Relaxed structures: NaK2Cl3

In NaK2Cl3, every Cl atom was replaced by F, Br or I. Each began in the structure of NaK2Cl3, and the atoms and the lattice relaxed within its symmetry.

NaK2Cl3 (I4/mmm), relaxed in TM (VASP):
{"group": "I4/mmm", "cell": {"a": 4.297, "c": 17.976}, "sites": [["Cl", "2b", 0, 0, 0.5], ["Cl", "4e", 0, 0, 0.158], ["K", "4e", 0, 0, 0.3332], ["Na", "2a", 0, 0, 0]]}

NaK2F3 (I4/mmm), relaxed in PBEsol (our DFT code):
{"group": "I4/mmm", "cell": {"a": 3.648, "c": 15.206}, "sites": [["F", "2b", 0, 0, 0.5], ["F", "4e", 0, 0, 0.1553], ["K", "4e", 0, 0, 0.3355], ["Na", "2a", 0, 0, 0]]}

NaK2F3 (I4/mmm), relaxed in TM (VASP):
{"group": "I4/mmm", "cell": {"a": 3.636, "c": 15.137}, "sites": [["F", "2b", 0, 0, 0.5], ["F", "4e", 0, 0, 0.1545], ["K", "4e", 0, 0, 0.3341], ["Na", "2a", 0, 0, 0]]}

NaK2F3 (I4/mmm), relaxed in LDA (SIESTA):
{"group": "I4/mmm", "cell": {"a": 3.543, "c": 14.778}, "sites": [["F", "2b", 0, 0, 0.5], ["F", "4e", 0, 0, 0.1557], ["K", "4e", 0, 0, 0.3343], ["Na", "2a", 0, 0, 0]]}

NaK2Br3 (I4/mmm), relaxed in PBEsol (our DFT code):
{"group": "I4/mmm", "cell": {"a": 4.523, "c": 18.967}, "sites": [["Br", "2b", 0, 0, 0.5], ["Br", "4e", 0, 0, 0.1593], ["K", "4e", 0, 0, 0.3336], ["Na", "2a", 0, 0, 0]]}

NaK2Br3 (I4/mmm), relaxed in TM (VASP):
{"group": "I4/mmm", "cell": {"a": 4.507, "c": 18.895}, "sites": [["Br", "2b", 0, 0, 0.5], ["Br", "4e", 0, 0, 0.1586], ["K", "4e", 0, 0, 0.3329], ["Na", "2a", 0, 0, 0]]}

NaK2Br3 (I4/mmm), relaxed in LDA (SIESTA):
{"group": "I4/mmm", "cell": {"a": 4.399, "c": 18.465}, "sites": [["Br", "2b", 0, 0, 0.5], ["Br", "4e", 0, 0, 0.1593], ["K", "4e", 0, 0, 0.3329], ["Na", "2a", 0, 0, 0]]}

NaK2I3 (I4/mmm), relaxed in PBEsol (our DFT code):
{"group": "I4/mmm", "cell": {"a": 4.845, "c": 20.344}, "sites": [["I", "2b", 0, 0, 0.5], ["I", "4e", 0, 0, 0.1596], ["K", "4e", 0, 0, 0.333], ["Na", "2a", 0, 0, 0]]}

NaK2I3 (I4/mmm), relaxed in TM (VASP):
{"group": "I4/mmm", "cell": {"a": 4.835, "c": 20.266}, "sites": [["I", "2b", 0, 0, 0.5], ["I", "4e", 0, 0, 0.1592], ["K", "4e", 0, 0, 0.3323], ["Na", "2a", 0, 0, 0]]}

NaK2I3 (I4/mmm), relaxed in LDA (SIESTA):
{"group": "I4/mmm", "cell": {"a": 4.703, "c": 19.764}, "sites": [["I", "2b", 0, 0, 0.5], ["I", "4e", 0, 0, 0.1593], ["K", "4e", 0, 0, 0.3321], ["Na", "2a", 0, 0, 0]]}

NaK2Br3 (I4/mmm), held on the lattice of NaK2Cl3, relaxed in r2SCAN (our DFT code):
{"group": "I4/mmm", "cell": {"a": 4.336, "c": 18.145}, "sites": [["Br", "2b", 0, 0, 0.5], ["Br", "4e", 0, 0, 0.1578], ["K", "4e", 0, 0, 0.3314], ["Na", "2a", 0, 0, 0]]}

NaK2Br3 (I4/mmm), held on the lattice of NaK2Cl3, relaxed in PBEsol (our DFT code):
{"group": "I4/mmm", "cell": {"a": 4.307, "c": 18.039}, "sites": [["Br", "2b", 0, 0, 0.5], ["Br", "4e", 0, 0, 0.1582], ["K", "4e", 0, 0, 0.3316], ["Na", "2a", 0, 0, 0]]}

NaK2Br3 (I4/mmm), held on the lattice of NaK2Cl3, relaxed in TM (VASP):
{"group": "I4/mmm", "cell": {"a": 4.298, "c": 17.965}, "sites": [["Br", "2b", 0, 0, 0.5], ["Br", "4e", 0, 0, 0.1573], ["K", "4e", 0, 0, 0.3308], ["Na", "2a", 0, 0, 0]]}

NaK2Br3 (I4/mmm), held on the lattice of NaK2Cl3, relaxed in LDA (SIESTA):
{"group": "I4/mmm", "cell": {"a": 4.193, "c": 17.585}, "sites": [["Br", "2b", 0, 0, 0.5], ["Br", "4e", 0, 0, 0.1576], ["K", "4e", 0, 0, 0.3308], ["Na", "2a", 0, 0, 0]]}
